Relaxed point defects in Li2GeSe3 (Cmc21)

Each is one defect in a periodic cell, named by the atoms that it adds and removes. Nearby atoms may have rearranged, and its site needn't be the most stable one. Unless it was free, the lattice is the bulk crystal's, which may come from another functional.

One Se vacancy (Ge8Li16Se23, charge +2), loosely relaxed in r2SCAN:
47
Lattice="0 -7.1387 6.5194 0 -7.1387 -6.5194 12.3403 0 0" pbc="T T T"
Se 0.17 -8.284 -4.069
Se 6.216 -4.597 -4.128
Se 4.276 -8.491 -3.974
Se 10.557 -4.794 -4.038
Se 8.21 -8.449 -3.861
Ge 6.239 -9.525 -3.308
Li 8.203 -5.948 -3.288
Li 10.342 -9.703 -3.193
Li 4.484 -6.146 -3.161
Li 2.235 -9.556 -2.971
Ge 11.736 -6.38 -3.039
Li 2.046 -11.799 -0.903
Se 6.14 -9.611 -0.862
Se 6.195 -2.409 -0.862
Se 12.247 -13.23 -0.784
Se 12.226 -6.095 -0.78
Se 8.04 -5.814 -0.766
Se 8.026 -12.989 -0.728
Se 10.388 -9.434 -0.661
Se 4.119 -5.665 -0.746
Se 1.889 -2.308 -0.665
Se 4.162 -12.986 -0.535
Se 2.021 -9.335 -0.461
Se 10.28 -2.272 -0.524
Ge 6.126 -11.877 -0.051
Li 10.162 -11.894 -0.118
Ge 6.133 -4.694 -0.097
Ge 12.271 -1.249 -0.095
Li 8.191 -8.24 0.026
Li 4.211 -8.076 0.024
Li 4.116 -1.163 0.041
Ge 12.318 -8.435 0.058
Li 10.121 -4.715 0.14
Li 8.144 -1.044 0.178
Li 2.094 -4.614 0.311
Se 6.203 -4.649 2.368
Se 8.26 -8.508 2.533
Se 4.389 -8.324 2.52
Se 12.333 -8.276 2.51
Se 10.34 -4.961 2.614
Se 1.927 -4.889 2.812
Ge 6.276 -9.456 3.201
Li 8.166 -6.112 3.284
Ge 12.271 -5.988 3.282
Li 2.246 -9.208 3.354
Li 10.277 -9.555 3.532
Li 4.227 -5.993 3.457

One Se vacancy (Ge8Li16Se23, charge -2), relaxed in r2SCAN:
47
Lattice="0 -7.1387 6.5194 0 -7.1387 -6.5194 12.3403 0 0" pbc="T T T"
Se 12.327 -8.234 -4.115
Se 10.454 -4.925 -3.873
Se 4.132 -8.447 -3.689
Se 8.119 -8.404 -3.702
Ge 0.31 -5.738 -3.461
Li 10.302 -9.594 -3.197
Ge 6.15 -9.543 -3.212
Li 8.172 -5.882 -3.225
Li 4.671 -6.097 -3.097
Li 1.936 -9.522 -3.034
Li 2.067 -11.889 -1.006
Se 8.195 -13.105 -0.915
Se 12.194 -13.246 -0.79
Se 6.112 -9.816 -0.822
Se 0.045 -6.093 -0.83
Se 4.126 -13.219 -0.745
Se 10.4 -9.417 -0.675
Se 7.972 -5.716 -0.7
Se 4.159 -5.58 -0.721
Se 1.884 -2.357 -0.718
Se 10.324 -2.323 -0.631
Se 1.97 -9.427 -0.476
Se 6.142 -2.189 -0.271
Ge 6.173 -12.225 -0.156
Li 10.276 -4.807 -0.058
Li 8.121 -8.268 0.039
Ge 12.324 -8.326 -0.028
Li 4.192 -8.129 -0.032
Ge 6.115 -4.507 0.041
Ge 12.283 -1.3 0.007
Li 10.1 -11.822 0.182
Li 1.976 -4.73 0.242
Li 3.94 -1.218 0.321
Li 8.309 -1.063 0.297
Se 6.235 -11.843 2.143
Se 4.426 -8.339 2.431
Se 8.224 -8.471 2.501
Se 12.322 -8.246 2.473
Se 10.368 -4.866 2.503
Se 6.116 -4.675 2.48
Se 1.883 -4.869 2.796
Li 8.226 -6.118 3.122
Li 10.229 -9.629 3.327
Li 4.115 -6.1 3.303
Ge 12.217 -5.981 3.273
Ge 6.281 -9.612 3.422
Li 2.297 -8.971 3.367

One Se vacancy (Ge8Li16Se23, charge +1, atomic moments summing to 0.6 μB), loosely relaxed in r2SCAN:
47
Lattice="0 -7.1387 6.5194 0 -7.1387 -6.5194 12.3403 0 0" pbc="T T T"
Se 0.27 -8.216 -4.133
Se 6.16 -4.584 -4.113
Se 4.259 -8.518 -3.954
Se 10.647 -4.768 -4.031
Se 8.21 -8.398 -3.857
Li 10.488 -9.664 -3.351
Li 8.268 -5.8 -3.381
Ge 6.253 -9.509 -3.314
Li 4.426 -6.164 -3.146
Li 2.146 -9.568 -2.961
Ge 11.15 -6.694 -2.867
Li 2.005 -11.833 -0.944
Se 6.169 -9.601 -0.859
Se 6.208 -2.401 -0.853
Se 12.198 -13.241 -0.785
Se 10.435 -9.326 -0.775
Se 0.056 -6.092 -0.819
Se 8.107 -5.786 -0.796
Se 8.045 -12.967 -0.682
Se 4.183 -5.686 -0.711
Se 1.917 -2.294 -0.715
Se 4.17 -12.982 -0.542
Se 10.324 -2.319 -0.517
Se 2.012 -9.391 -0.411
Ge 6.196 -4.697 -0.096
Ge 6.126 -11.869 -0.043
Li 10.152 -11.791 -0.012
Li 8.238 -8.219 0.012
Li 4.185 -8.125 0.028
Ge 12.301 -1.258 -0.017
Li 4.103 -1.174 0.047
Ge 0.01 -8.331 0.058
Li 10.307 -4.78 0.133
Li 8.22 -1.067 0.154
Li 2.106 -4.593 0.299
Se 6.238 -4.646 2.378
Se 8.22 -8.468 2.536
Se 4.341 -8.321 2.548
Se 12.257 -8.295 2.508
Se 10.321 -4.952 2.618
Se 1.905 -4.924 2.817
Ge 6.246 -9.436 3.204
Li 2.161 -9.264 3.298
Li 8.187 -6.085 3.335
Ge 12.235 -6.017 3.304
Li 4.207 -5.979 3.447
Li 10.202 -9.647 3.531

One Li vacancy (Ge8Li15Se24, charge -1), relaxed in r2SCAN:
47
Lattice="0 -7.1387 6.5194 0 -7.1387 -6.5194 12.3403 0 0" pbc="T T T"
Se 0.004 -8.276 -4.093
Se 1.891 -4.958 -4.118
Se 6.196 -4.658 -4.077
Se 4.191 -8.472 -3.925
Se 8.114 -8.485 -3.947
Se 10.366 -4.95 -3.932
Ge 6.151 -9.513 -3.294
Ge 0.017 -5.965 -3.312
Li 4.057 -5.98 -3.269
Li 10.292 -9.621 -3.159
Li 8.217 -6.051 -3.156
Li 2.046 -9.64 -3.091
Se 0.239 -13.163 -0.815
Se 6.196 -9.582 -0.835
Se 0.018 -6.036 -0.836
Se 6.14 -2.454 -0.823
Se 8.162 -12.915 -0.661
Se 4.212 -5.825 -0.715
Se 1.973 -2.272 -0.707
Se 10.411 -2.192 -0.683
Se 4.16 -12.803 -0.576
Se 1.89 -9.528 -0.579
Se 10.364 -9.344 -0.643
Se 8.132 -5.761 -0.635
Ge 0.048 -1.164 -0.051
Ge 6.18 -11.895 -0.049
Ge 0.024 -8.338 -0.044
Li 4.046 -8.304 0.035
Ge 6.141 -4.753 -0.038
Li 10.454 -11.813 0.057
Li 8.223 -8.205 0.096
Li 2.052 -4.68 0.06
Li 10.337 -4.632 0.116
Li 8.224 -1.085 0.051
Li 4.072 -1.01 0.052
Se 0.013 -8.248 2.435
Se 6.118 -4.676 2.436
Se 8.135 -8.465 2.618
Se 4.229 -8.446 2.589
Se 1.952 -4.904 2.551
Se 10.4 -4.926 2.634
Ge 6.17 -9.514 3.225
Li 2.058 -9.696 3.258
Li 10.317 -9.64 3.316
Ge 0.031 -5.974 3.274
Li 8.209 -6.023 3.344
Li 4.061 -6.027 3.449

One Ge vacancy (Ge7Li16Se24, charge -4), loosely relaxed in r2SCAN:
47
Lattice="0 -7.1387 6.5194 0 -7.1387 -6.5194 12.3403 0 0" pbc="T T T"
Se 0.021 -8.219 -4.127
Se 6.155 -4.587 -4.121
Se 4.179 -8.431 -3.877
Se 8.141 -8.381 -3.874
Se 10.334 -4.965 -3.851
Se 1.93 -4.854 -3.646
Li 4.041 -5.868 -3.403
Ge 6.174 -9.455 -3.31
Li 8.236 -5.844 -3.284
Li 1.87 -9.642 -3.19
Li 10.465 -9.598 -3.232
Se 0.059 -6.227 -0.986
Se 12.31 -13.254 -0.815
Se 6.156 -9.538 -0.807
Se 4.192 -5.75 -0.81
Se 6.196 -2.43 -0.829
Se 8.092 -12.924 -0.714
Se 10.425 -9.475 -0.655
Se 8.132 -5.804 -0.729
Se 10.39 -2.313 -0.705
Se 1.999 -2.245 -0.708
Se 4.168 -12.901 -0.61
Se 1.89 -9.537 -0.605
Ge 6.159 -4.806 -0.079
Li 10.509 -4.806 -0.12
Li 1.885 -4.742 -0.123
Ge 6.155 -11.855 -0.049
Ge 0 -8.267 0.015
Li 8.328 -8.26 0.03
Li 3.969 -8.219 -0.009
Ge 0.012 -1.323 0.12
Li 4.072 -1.109 0.118
Li 8.337 -1.103 0.112
Li 10.278 -11.804 0.326
Li 1.968 -11.817 0.497
Se 6.148 -4.633 2.423
Se 12.332 -8.378 2.534
Se 1.929 -4.978 2.517
Se 10.42 -4.962 2.507
Se 8.149 -8.37 2.594
Se 4.263 -8.31 2.575
Ge 6.188 -9.42 3.212
Li 10.239 -9.806 3.29
Li 2.141 -9.664 3.298
Ge 12.337 -6.079 3.267
Li 8.233 -5.936 3.297
Li 4.084 -5.923 3.4

One interstitial Se atom (Ge8Li16Se25, charge -2), loosely relaxed in r2SCAN:
49
Lattice="0 -7.1387 6.5194 0 -7.1387 -6.5194 12.3403 0 0" pbc="T T T"
Se 5.648 -4.784 -4.305
Se 0.09 -8.481 -4.07
Se 4.2 -8.425 -4.052
Se 2.084 -5.153 -4.062
Se 8.16 -8.15 -3.851
Se 10.554 -5.026 -3.702
Li 7.975 -5.561 -3.419
Li 10.228 -9.604 -3.283
Ge 6.225 -9.315 -3.343
Ge 0.171 -6.167 -3.293
Li 2.202 -9.717 -3.151
Li 4.025 -6.207 -2.966
Se 4.275 -13.029 -1.052
Se 6.27 -2.419 -0.957
Se 6.227 -9.598 -0.876
Se 12.218 -13.23 -0.799
Se 0.262 -6.138 -0.79
Se 8.139 -5.802 -0.848
Se 10.518 -9.346 -0.748
Se 1.892 -2.321 -0.714
Se 8.165 -12.907 -0.642
Se 2.136 -9.453 -0.626
Se 10.319 -2.27 -0.563
Se 4.29 -5.754 -0.518
Li 10.395 -4.817 -0.164
Li 2.131 -11.986 -0.085
Ge 6.096 -11.943 -0.14
Ge 6.305 -4.652 -0.058
Li 4.144 -1.129 -0.114
Ge 0.163 -8.412 -0.041
Ge 12.32 -1.263 0.011
Li 8.191 -1.031 0.15
Li 2.138 -4.659 0.223
Li 8.332 -8.28 0.367
Li 4.337 -8.203 0.374
Li 9.937 -11.516 0.462
Se 6.8 -7.356 2.175
Se 8.484 -10.152 2.329
Se 0.047 -8.317 2.432
Se 6.351 -4.434 2.41
Se 10.511 -4.948 2.456
Se 2.073 -5.037 2.692
Se 3.873 -8.835 2.769
Ge 6.174 -9.517 2.99
Li 4.479 -6.372 2.958
Ge 0.068 -6.02 3.247
Li 1.83 -9.987 3.352
Li 8.364 -5.888 3.4
Li 10.523 -9.687 3.516

One interstitial Se atom (Ge8Li16Se25, charge -1, atomic moments summing to 0.7 μB), loosely relaxed in r2SCAN:
49
Lattice="0 -7.1387 6.5194 0 -7.1387 -6.5194 12.3403 0 0" pbc="T T T"
Se 5.734 -4.849 -4.175
Se 0.038 -8.404 -4.088
Se 4.16 -8.525 -4.032
Se 2.061 -5.077 -3.999
Se 8.11 -8.344 -3.871
Se 10.536 -4.976 -3.81
Li 8.049 -5.801 -3.447
Ge 6.155 -9.459 -3.318
Ge 0.129 -6.103 -3.307
Li 2.098 -9.702 -3.173
Li 10.251 -9.597 -3.243
Li 4.005 -6.26 -3.014
Se 4.247 -13.042 -0.933
Se 8.193 -5.776 -0.867
Se 6.226 -2.443 -0.922
Se 12.282 -13.191 -0.828
Se 6.17 -9.636 -0.846
Se 0.183 -6.081 -0.824
Se 2.034 -9.443 -0.668
Se 10.463 -9.327 -0.729
Se 1.898 -2.295 -0.706
Se 4.304 -5.818 -0.554
Se 10.336 -2.233 -0.609
Se 8.156 -12.923 -0.495
Ge 0.096 -8.36 -0.05
Ge 6.302 -4.716 -0.089
Li 10.38 -4.745 -0.059
Li 4.12 -1.138 -0.056
Ge 6.08 -11.964 -0.038
Li 2.125 -11.94 -0.015
Ge 12.324 -1.214 -0.018
Li 8.243 -8.199 0.139
Li 8.176 -1.084 0.139
Li 4.19 -8.284 0.19
Li 2.152 -4.666 0.159
Li 10.199 -11.65 0.264
Se 8.424 -9.979 2.249
Se 0.048 -8.288 2.421
Se 7.184 -7.432 2.37
Se 6.333 -4.582 2.393
Se 10.529 -4.887 2.5
Se 4.006 -8.756 2.632
Se 2.077 -4.995 2.646
Li 4.355 -6.269 3.047
Ge 6.187 -9.565 3.097
Ge 0.088 -5.992 3.225
Li 1.93 -9.857 3.333
Li 10.515 -9.678 3.479
Li 8.457 -5.75 3.584

One interstitial Ge atom (Ge9Li16Se24, charge +4), loosely relaxed in r2SCAN:
49
Lattice="0 -7.1387 6.5194 0 -7.1387 -6.5194 12.3403 0 0" pbc="T T T"
Se 10.439 -4.836 -4.067
Se 1.643 -4.644 -4.096
Se 6.125 -4.622 -4.123
Se 8.027 -8.455 -4.007
Se 12.295 -8.266 -3.896
Se 4.116 -8.517 -3.751
Ge 6.135 -9.569 -3.309
Li 7.989 -6.08 -3.25
Ge 12.273 -6.012 -3.17
Li 2.006 -9.612 -3.065
Li 10.104 -9.386 -3.051
Li 4.367 -6.117 -3.143
Li 10.313 -11.837 -1.456
Se 6.227 -9.646 -0.861
Se 4.721 -13.259 -0.807
Se 0.253 -13.139 -0.761
Se 12.309 -5.894 -0.766
Se 8.123 -5.811 -0.756
Se 6.043 -2.504 -0.836
Se 4.169 -5.843 -0.691
Se 1.889 -2.128 -0.56
Se 10.299 -2.099 -0.632
Se 1.589 -9.622 -0.458
Se 8.428 -12.853 -0.429
Se 10.379 -9.512 -0.271
Ge 6.147 -4.772 -0.089
Li 2.702 -12.242 -0.038
Ge 6.378 -11.87 -0.016
Li 4.221 -8.3 -0.008
Li 8.019 -1.058 -0.004
Ge 12.247 -8.105 0.137
Li 10.05 -4.498 0.125
Ge 12.245 -1.246 0.137
Li 2.206 -4.559 0.17
Li 7.981 -8.126 0.252
Li 4.124 -1.196 0.298
Ge 12.158 -11.244 0.752
Se 6.172 -4.686 2.367
Se 4.108 -8.515 2.49
Se 12.241 -8.05 2.543
Se 7.989 -8.375 2.712
Se 2.095 -4.823 2.686
Se 10.394 -4.702 2.652
Ge 0.063 -5.711 3.111
Ge 6.05 -9.496 3.246
Li 4.252 -6.139 3.221
Li 10.116 -9.484 3.38
Li 2.01 -9.347 3.473
Li 8.101 -6.005 3.507

One interstitial Ge atom (Ge9Li16Se24, charge +2), relaxed in r2SCAN:
49
Lattice="0 -7.1387 6.5194 0 -7.1387 -6.5194 12.3403 0 0" pbc="T T T"
Se 12.269 -8.212 -4.077
Se 6.129 -4.649 -4.096
Se 4.227 -8.486 -3.999
Se 1.891 -4.861 -3.981
Se 10.297 -4.902 -3.902
Se 8.138 -8.585 -3.846
Li 2.041 -9.573 -3.274
Ge 6.125 -9.562 -3.289
Li 4.067 -6.058 -3.264
Ge 0.014 -5.938 -3.253
Li 8.084 -6.199 -3.221
Li 10.306 -9.68 -3.138
Ge 8.898 -3.449 -2.182
Se 6.195 -2.452 -0.881
Se 0.028 -13.226 -0.815
Se 6.126 -9.617 -0.831
Se 2.026 -9.335 -0.762
Se 0.017 -5.999 -0.814
Se 4.159 -12.935 -0.651
Se 4.268 -5.825 -0.742
Se 8.199 -5.71 -0.657
Se 8.065 -12.97 -0.632
Se 10.464 -9.364 -0.61
Se 1.933 -2.327 -0.627
Se 10.292 -2.282 -0.403
Li 10.261 -11.883 -0.128
Li 8.208 -8.262 -0.096
Ge 6.113 -11.897 -0.047
Li 2.032 -11.743 0.022
Ge 0.127 -8.289 -0.048
Ge 6.144 -4.734 -0.015
Ge 0.045 -1.199 -0.022
Li 4.097 -1.088 0.019
Li 4.135 -8.216 0.073
Li 2.114 -4.752 0.1
Li 8.107 -1.022 0.226
Li 10.398 -4.736 0.329
Li 10.295 -9.537 1.894
Se 0.081 -8.254 2.412
Se 6.13 -4.714 2.425
Se 8.058 -8.448 2.537
Se 4.114 -8.428 2.578
Se 1.921 -4.887 2.599
Se 10.341 -4.977 2.756
Ge 6.037 -9.498 3.157
Ge 0.01 -5.98 3.242
Li 2.037 -9.638 3.396
Li 8.148 -6.054 3.402
Li 4.063 -6.004 3.363

One interstitial Ge atom (Ge9Li16Se24, charge +3, atomic moments summing to 0.7 μB), loosely relaxed in r2SCAN:
49
Lattice="0 -7.1387 6.5194 0 -7.1387 -6.5194 12.3403 0 0" pbc="T T T"
Se 6.112 -4.647 -4.091
Se 8.042 -8.474 -3.961
Se 10.425 -4.85 -4
Se 1.774 -4.761 -4.021
Se 12.305 -8.24 -3.947
Se 4.132 -8.522 -3.788
Ge 6.133 -9.57 -3.277
Li 4.192 -6.062 -3.204
Li 8.035 -6.074 -3.24
Ge 12.296 -5.993 -3.162
Li 1.999 -9.61 -3.083
Li 10.169 -9.431 -3.114
Li 10.238 -11.793 -1.306
Se 4.551 -13.177 -0.791
Se 0.172 -13.146 -0.76
Se 6.209 -9.65 -0.828
Se 6.075 -2.482 -0.823
Se 0.001 -5.865 -0.748
Se 4.214 -5.83 -0.698
Se 8.158 -5.77 -0.736
Se 10.329 -2.15 -0.623
Se 1.915 -2.147 -0.589
Se 1.789 -9.444 -0.536
Se 10.366 -9.347 -0.461
Se 8.3 -12.945 -0.449
Li 2.497 -12.105 -0.103
Ge 6.176 -4.758 -0.072
Ge 6.293 -11.894 -0.003
Li 4.167 -8.281 0.026
Ge 12.308 -8.114 0.051
Li 2.203 -4.578 0.146
Ge 12.279 -1.223 0.092
Li 8.083 -1.127 0.06
Li 8.08 -8.148 0.166
Li 10.141 -4.548 0.193
Li 4.126 -1.162 0.248
Ge 12.167 -11.097 0.868
Se 6.18 -4.692 2.396
Se 4.121 -8.52 2.526
Se 12.263 -8.113 2.49
Se 8.012 -8.417 2.652
Se 2.026 -4.842 2.664
Se 10.357 -4.792 2.726
Ge 6.07 -9.51 3.247
Li 4.202 -6.116 3.22
Ge 0.04 -5.801 3.202
Li 10.149 -9.492 3.392
Li 2.006 -9.443 3.438
Li 8.114 -6.059 3.507

One interstitial Ge atom (Ge9Li16Se24, charge +1, atomic moments summing to 0.6 μB), relaxed in r2SCAN:
49
Lattice="0 -7.1387 6.5194 0 -7.1387 -6.5194 12.3403 0 0" pbc="T T T"
Se 6.054 -4.667 -4.123
Se 4.231 -8.491 -3.968
Se 12.242 -8.164 -4.04
Se 8.16 -8.606 -3.906
Se 1.876 -4.851 -3.945
Se 10.281 -4.932 -3.9
Ge 6.149 -9.574 -3.322
Li 8.054 -6.209 -3.28
Li 1.966 -9.509 -3.238
Li 4.014 -6.05 -3.242
Ge 0.012 -5.949 -3.156
Li 10.345 -9.629 -3.054
Ge 8.791 -3.571 -2.268
Se 6.159 -9.651 -0.861
Se 6.164 -2.483 -0.899
Se 0.062 -13.199 -0.805
Se 10.32 -2.366 -0.756
Se 4.148 -12.947 -0.684
Se 1.998 -9.298 -0.729
Se 0.001 -5.907 -0.686
Se 4.231 -5.858 -0.722
Se 8.155 -5.795 -0.672
Se 2.088 -2.288 -0.67
Se 8.074 -13.014 -0.608
Se 10.476 -9.338 -0.529
Ge 6.11 -11.933 -0.068
Li 10.294 -11.895 -0.074
Li 8.204 -8.298 -0.071
Li 2.022 -11.73 0.048
Li 4.155 -8.258 0.031
Ge 0.125 -8.209 0.017
Ge 6.126 -4.77 -0.039
Ge 0.091 -1.275 -0.042
Li 2.139 -4.668 0.117
Li 8.235 -1.161 0.121
Li 4.152 -1.074 0.062
Li 10.297 -4.665 0.316
Li 10.327 -9.542 2
Se 6.142 -4.734 2.411
Se 8.025 -8.463 2.517
Se 4.106 -8.406 2.534
Se 0.093 -8.193 2.459
Se 1.921 -4.815 2.618
Se 10.346 -4.907 2.766
Ge 6.007 -9.506 3.137
Li 4.042 -5.99 3.331
Ge 0.016 -5.91 3.302
Li 2.055 -9.628 3.385
Li 8.19 -6.061 3.411

Se in place of one Li atom (Ge8Li15Se25, charge +1), relaxed in r2SCAN:
48
Lattice="0 -7.1387 6.5194 0 -7.1387 -6.5194 12.3403 0 0" pbc="T T T"
Se 0.03 -8.284 -4.172
Se 10.436 -4.902 -4.1
Se 6.197 -4.623 -4.051
Se 4.187 -8.524 -3.927
Se 8.107 -8.443 -3.886
Se 2.073 -4.923 -3.639
Ge 12.274 -6.039 -3.354
Li 2.025 -9.705 -3.256
Li 10.295 -9.629 -3.268
Ge 6.168 -9.531 -3.302
Li 8.275 -5.988 -3.203
Li 4.33 -6.164 -3.122
Se 12.227 -6.019 -0.902
Se 6.125 -9.589 -0.815
Se 10.372 -9.432 -0.751
Se 2.003 -9.062 -0.798
Se 6.166 -2.437 -0.794
Se 8.079 -12.982 -0.696
Se 4.219 -5.778 -0.657
Se 8.109 -5.795 -0.689
Se 1.847 -2.373 -0.711
Se 10.267 -2.265 -0.69
Se 4.213 -12.942 -0.54
Li 10.371 -11.9 -0.111
Ge 12.255 -8.309 -0.088
Ge 12.253 -1.251 -0.136
Ge 6.255 -11.82 0.044
Li 8.226 -8.245 0.032
Li 1.981 -4.765 0.048
Ge 6.174 -4.739 -0.03
Li 10.22 -4.651 0.088
Li 3.982 -1.282 0.079
Li 8.186 -1.096 0.138
Li 4.179 -8.137 0.22
Se 2.626 -11.427 0.575
Se 12.272 -8.3 2.357
Se 6.161 -4.676 2.446
Se 1.883 -4.958 2.527
Se 8.139 -8.467 2.564
Se 10.339 -4.939 2.57
Se 4.243 -8.348 2.711
Ge 12.277 -6.019 3.191
Li 10.245 -9.662 3.323
Ge 6.19 -9.455 3.27
Li 2.055 -9.443 3.332
Li 8.194 -6.054 3.298
Li 4.039 -5.908 3.339
Se 0.075 -6.14 5.604

Se in place of one Li atom (Ge8Li15Se25, charge +3), relaxed in r2SCAN:
48
Lattice="0 -7.1387 6.5194 0 -7.1387 -6.5194 12.3403 0 0" pbc="T T T"
Se 0.047 -8.344 -4.155
Se 2.052 -4.897 -4.006
Se 10.425 -4.916 -3.972
Se 6.256 -4.567 -4.011
Se 4.182 -8.462 -3.918
Se 8.131 -8.427 -3.832
Ge 12.287 -6.099 -3.427
Li 10.278 -9.693 -3.337
Ge 6.167 -9.488 -3.317
Li 2.089 -9.647 -3.167
Li 4.358 -6.098 -3.151
Li 8.252 -6.019 -3.155
Se 0.288 -6.171 -0.979
Se 7.761 -13.029 -0.783
Se 6.194 -9.457 -0.812
Se 10.467 -9.482 -0.79
Se 1.808 -2.394 -0.772
Se 6.17 -2.349 -0.766
Se 8.057 -5.768 -0.681
Se 4.146 -5.627 -0.699
Se 4.164 -12.773 -0.551
Se 2.191 -9.29 -0.562
Se 10.191 -2.374 -0.589
Li 10.387 -4.826 -0.112
Ge 12.191 -1.392 -0.102
Li 10.018 -11.92 0.018
Ge 12.309 -8.397 -0.029
Ge 6.151 -4.651 -0.044
Se 2.043 -11.734 0.05
Ge 6.222 -11.614 0.129
Li 8.335 -8.199 0.066
Li 3.941 -1.28 0.075
Li 4.402 -7.939 0.247
Li 8.181 -1.064 0.22
Li 2.089 -4.616 0.331
Se 12.332 -8.317 2.394
Se 10.399 -4.972 2.428
Se 6.159 -4.623 2.418
Se 8.213 -8.429 2.598
Se 4.287 -8.379 2.687
Se 1.939 -4.946 2.805
Li 8.211 -5.978 3.188
Ge 12.277 -6.023 3.189
Li 2.122 -9.476 3.279
Ge 6.262 -9.396 3.315
Li 4.153 -5.969 3.307
Li 10.263 -9.644 3.417
Se 11.999 -6.261 5.626

Se in place of one Li atom (Ge8Li15Se25, charge -1), loosely relaxed in r2SCAN:
48
Lattice="0 -7.1387 6.5194 0 -7.1387 -6.5194 12.3403 0 0" pbc="T T T"
Se 0.084 -8.317 -4.101
Se 10.29 -5.034 -4.069
Se 1.819 -4.956 -4.019
Se 6.122 -4.693 -4.048
Se 4.211 -8.538 -3.867
Se 8.128 -8.48 -3.932
Ge 6.193 -9.551 -3.265
Ge 12.254 -5.994 -3.303
Li 3.984 -6.05 -3.18
Li 10.342 -9.566 -3.15
Li 8.173 -6.057 -3.132
Li 2.248 -9.982 -3.008
Se 1.872 -8.366 -0.972
Se 0.334 -13.229 -0.81
Se 6.402 -9.669 -0.818
Se 11.936 -5.844 -0.816
Se 6.094 -2.497 -0.794
Se 1.9 -2.391 -0.703
Se 10.33 -2.168 -0.715
Se 4.294 -12.987 -0.596
Se 8.211 -13.013 -0.621
Se 2.798 -10.594 -0.598
Se 10.367 -9.407 -0.621
Se 4.263 -5.972 -0.612
Se 8.158 -5.744 -0.62
Li 1.929 -4.872 -0.119
Ge 6.27 -11.951 -0.007
Li 10.531 -11.894 -0.035
Ge 12.132 -8.089 0.028
Ge 6.139 -4.796 -0.016
Ge 0.001 -1.223 -0.043
Li 4.247 -8.594 0.129
Li 8.29 -8.179 0.138
Li 3.985 -1.196 0.126
Li 8.161 -1.14 0.079
Li 10.106 -4.444 0.321
Se 1.924 -5.078 2.393
Se 12.214 -8.298 2.455
Se 6.156 -4.701 2.467
Se 8.084 -8.513 2.64
Se 4.184 -8.449 2.644
Se 10.389 -4.923 2.776
Li 10.204 -9.777 3.316
Li 1.998 -9.685 3.274
Ge 6.11 -9.542 3.261
Ge 0.028 -6.026 3.305
Li 8.2 -6.078 3.388
Li 4.074 -6.011 3.397

Se in place of one Li atom (Ge8Li15Se25, charge +2, atomic moments summing to 0.7 μB), relaxed in r2SCAN:
48
Lattice="0 -7.1387 6.5194 0 -7.1387 -6.5194 12.3403 0 0" pbc="T T T"
Se 0.04 -8.295 -4.15
Se 10.435 -4.888 -4.013
Se 6.19 -4.621 -4.05
Se 4.176 -8.507 -3.918
Se 8.106 -8.434 -3.861
Se 2.084 -4.92 -3.769
Ge 12.278 -6.056 -3.355
Li 10.276 -9.655 -3.308
Ge 6.162 -9.518 -3.305
Li 2.05 -9.691 -3.211
Li 8.245 -5.998 -3.19
Li 4.339 -6.154 -3.114
Se 0.047 -6.055 -0.909
Se 6.106 -9.554 -0.817
Se 10.403 -9.422 -0.774
Se 6.191 -2.408 -0.796
Se 8.027 -12.961 -0.73
Se 2.059 -9.166 -0.683
Se 8.085 -5.798 -0.689
Se 4.184 -5.691 -0.674
Se 1.841 -2.339 -0.739
Se 4.253 -12.969 -0.567
Se 10.241 -2.265 -0.631
Ge 12.238 -1.276 -0.108
Li 10.228 -11.842 -0.008
Ge 12.27 -8.333 -0.047
Li 8.233 -8.244 0.027
Ge 6.172 -4.704 -0.033
Li 10.274 -4.706 -0.019
Ge 6.254 -11.759 0.06
Li 3.998 -1.319 0.093
Li 4.235 -8.038 0.208
Li 2.023 -4.674 0.156
Li 8.175 -1.049 0.172
Se 2.378 -11.664 0.35
Se 12.294 -8.304 2.388
Se 6.177 -4.657 2.434
Se 10.372 -4.957 2.503
Se 8.163 -8.476 2.553
Se 1.931 -4.954 2.622
Se 4.255 -8.387 2.678
Ge 12.297 -6.008 3.17
Li 2.079 -9.463 3.304
Ge 6.215 -9.452 3.27
Li 4.108 -5.956 3.298
Li 8.209 -6.049 3.253
Li 10.25 -9.632 3.386
Se 12.194 -6.149 5.61

Se in place of one Ge atom (Ge7Li16Se25, charge +1, atomic moments summing to 0.7 μB), loosely relaxed in r2SCAN:
48
Lattice="0 -7.1387 6.5194 0 -7.1387 -6.5194 12.3403 0 0" pbc="T T T"
Se 12.325 -8.343 -4.239
Se 10.414 -4.924 -4.081
Se 6.17 -4.709 -4.085
Se 8.129 -8.528 -3.96
Se 1.899 -4.899 -4.039
Se 4.222 -8.509 -3.943
Ge 6.173 -9.562 -3.303
Se 12.324 -5.962 -3.277
Li 2.043 -9.589 -3.2
Li 4.132 -6.091 -3.181
Li 8.2 -6.112 -3.184
Li 10.291 -9.581 -3.148
Se 0.013 -13.208 -0.818
Se 6.185 -9.617 -0.839
Se 6.156 -2.473 -0.829
Se 1.925 -9.222 -0.696
Se 10.39 -9.217 -0.657
Se 4.215 -5.816 -0.678
Se 8.124 -5.799 -0.68
Se 1.988 -2.263 -0.71
Se 10.363 -2.272 -0.748
Se 8.128 -12.954 -0.637
Se 4.199 -12.93 -0.649
Se 12.335 -5.852 -0.378
Li 10.314 -11.719 -0.165
Li 2.028 -11.699 -0.104
Ge 12.337 -1.258 -0.15
Ge 6.169 -11.895 -0.032
Ge 6.164 -4.76 -0.043
Li 4.152 -8.241 0.052
Li 8.181 -8.207 0.089
Ge 12.337 -8.214 0.075
Li 4.126 -1.089 0.073
Li 8.215 -1.122 0.053
Li 2.169 -4.624 0.165
Li 10.164 -4.611 0.196
Se 6.159 -4.707 2.422
Se 12.335 -8.268 2.518
Se 4.207 -8.542 2.552
Se 8.102 -8.51 2.583
Se 1.974 -4.922 2.674
Se 10.376 -4.902 2.702
Ge 6.159 -9.567 3.235
Li 2.056 -9.585 3.334
Li 10.26 -9.605 3.281
Ge 0.004 -5.972 3.27
Li 4.143 -6.122 3.353
Li 8.185 -6.086 3.362
